Relaxed surfaces of TiMnAs (P-62m)

Miller indices refer to the conventional cell with roughly a = 6.5 Å, c = 3.7 Å. A slab's termination, or an adsorbate's site, needn't be the most stable one. Unless it was free, the lattice is the bulk crystal's, which may come from another functional.

A (10-11) slab (9 As, 9 Mn and 9 Ti atoms, net moment 4 μB), relaxed in r2SCAN with the first 11 atoms held:
27
Lattice="6.5698 0 0 3.2562 6.6886 0 0 0 23.4362" pbc="T T F"
Ti 4.65 4.717 10.076
Mn 1.675 0.925 10.355
Ti 7.893 3.832 10.628
Mn 8.998 6.404 11.111
As 6.573 6.02 11.351
Ti 3.859 1.903 11.833
As 6.568 1.875 11.851
As 3.26 4.434 12.341
Mn 5.711 4.035 12.59
Ti 4.65 6.594 13.081
Mn 1.675 2.802 13.361
Mn 4.945 5.875 7.617
Ti 1.353 1.945 7.975
As 6.602 4.17 8.165
Mn 2.435 4.607 8.308
As 6.311 0.145 8.616
Ti 3.746 0.041 8.967
As 3.364 2.58 9.282
Mn 5.748 2.27 9.604
Ti 7.895 5.621 13.637
Mn 5.785 1.497 14.115
As 3.396 1.186 14.455
Ti 3.908 3.772 14.667
As 6.603 3.679 15.087
Mn 5.628 5.81 15.332
As 3.184 6.155 15.482
Ti 1.262 1.601 15.727

A (10-11) slab (9 As, 9 Mn and 9 Ti atoms, net moment 2.6 μB), relaxed in r2SCAN with the first 17 atoms held:
27
Lattice="6.5698 0 0 3.2562 6.6886 0 0 0 23.4362" pbc="T T F"
Mn 4.945 5.875 6.367
Ti 1.353 1.945 6.725
As 6.602 4.17 6.915
Mn 2.435 4.607 7.058
As 6.311 0.145 7.366
Ti 3.746 0.041 7.717
As 3.364 2.58 8.032
Mn 5.748 2.27 8.354
Ti 4.65 4.717 8.826
Mn 1.675 0.925 9.105
Ti 7.893 3.832 9.378
Mn 8.998 6.404 9.861
As 6.573 6.02 10.101
Ti 3.859 1.903 10.583
As 6.568 1.875 10.601
As 3.26 4.434 11.091
Mn 5.711 4.035 11.34
Ti 4.644 6.609 11.795
Mn 1.657 2.755 12.153
Ti 7.891 5.612 12.38
Mn 5.744 1.526 12.839
As 3.416 1.151 13.162
Ti 3.829 3.779 13.461
As 6.555 3.691 13.832
Mn 5.61 5.834 14.132
As 3.198 6.235 14.194
Ti 1.381 1.67 14.503

A (10-11) slab with C added as an adsorbate (9 As, 1 C, 9 Mn and 9 Ti atoms, net moment 4.4 μB), relaxed in r2SCAN with the first 17 atoms held:
28
Lattice="6.5698 0 0 3.2562 6.6886 0 0 0 23.4362" pbc="T T F"
Mn 4.945 5.875 6.367
Ti 1.353 1.945 6.725
As 6.602 4.17 6.915
Mn 2.435 4.607 7.058
As 6.311 0.145 7.366
Ti 3.746 0.041 7.717
As 3.364 2.58 8.032
Mn 5.748 2.27 8.354
Ti 4.65 4.717 8.826
Mn 1.675 0.925 9.105
Ti 7.893 3.832 9.378
Mn 8.998 6.404 9.861
As 6.573 6.02 10.101
Ti 3.859 1.903 10.583
As 6.568 1.875 10.601
As 3.26 4.434 11.091
Mn 5.711 4.035 11.34
Ti 4.658 6.603 11.796
Mn 1.652 2.719 12.03
Ti 7.93 5.471 12.541
Mn 5.781 1.566 12.891
As 3.438 1.134 13.152
Ti 3.672 3.831 13.486
C 8.26 3.726 13.821
As 6.284 3.684 13.944
Mn 5.604 5.876 14.109
As 3.264 6.353 14.213
Ti 1.413 1.832 14.421

A (10-11) slab with C added as an adsorbate (9 As, 1 C, 9 Mn and 9 Ti atoms, net moment 6.8 μB), relaxed in r2SCAN with the first 16 atoms held:
28
Lattice="6.5698 0 0 3.2562 6.6886 0 0 0 23.4362" pbc="T T F"
Ti 1.262 1.601 6.459
As 3.184 6.155 6.704
Mn 5.628 5.81 6.855
As 6.603 3.679 7.099
Ti 3.908 3.772 7.519
As 3.396 1.186 7.731
Mn 5.785 1.497 8.071
Ti 7.895 5.621 8.55
Mn 1.675 2.802 8.826
Ti 4.65 6.594 9.105
Mn 5.711 4.035 9.596
As 3.26 4.434 9.845
As 6.568 1.875 10.335
Ti 3.859 1.903 10.353
As 6.573 6.02 10.836
Mn 8.998 6.404 11.076
Ti 7.887 3.836 11.518
Mn 1.623 0.906 11.862
Ti 4.681 4.746 12.113
Mn 5.722 2.232 12.596
As 3.316 2.576 12.803
Ti 3.746 0.074 13.461
As 6.386 0.097 13.567
Mn 2.443 4.545 13.89
As 6.624 4.046 13.983
Ti 1.535 1.781 14.408
Mn 4.874 5.603 14.764
C 2.734 0.457 15.068

A (10-11) slab (9 As, 9 Mn and 9 Ti atoms, net moment 5.8 μB), relaxed in r2SCAN with the first 16 atoms held:
27
Lattice="6.5698 0 0 3.2562 6.6886 0 0 0 23.4362" pbc="T T F"
Ti 1.262 1.601 6.459
As 3.184 6.155 6.704
Mn 5.628 5.81 6.855
As 6.603 3.679 7.099
Ti 3.908 3.772 7.519
As 3.396 1.186 7.731
Mn 5.785 1.497 8.071
Ti 7.895 5.621 8.55
Mn 1.675 2.802 8.826
Ti 4.65 6.594 9.105
Mn 5.711 4.035 9.596
As 3.26 4.434 9.845
As 6.568 1.875 10.335
Ti 3.859 1.903 10.353
As 6.573 6.02 10.836
Mn 8.998 6.404 11.076
Ti 7.899 3.847 11.528
Mn 1.625 0.931 11.918
Ti 4.659 4.761 12.105
Mn 5.731 2.268 12.575
As 3.351 2.601 12.893
Ti 3.756 0.065 13.237
As 6.354 0.145 13.586
Mn 2.427 4.623 13.866
As 6.586 4.173 13.968
Ti 1.346 1.97 14.233
Mn 5.04 5.969 14.765
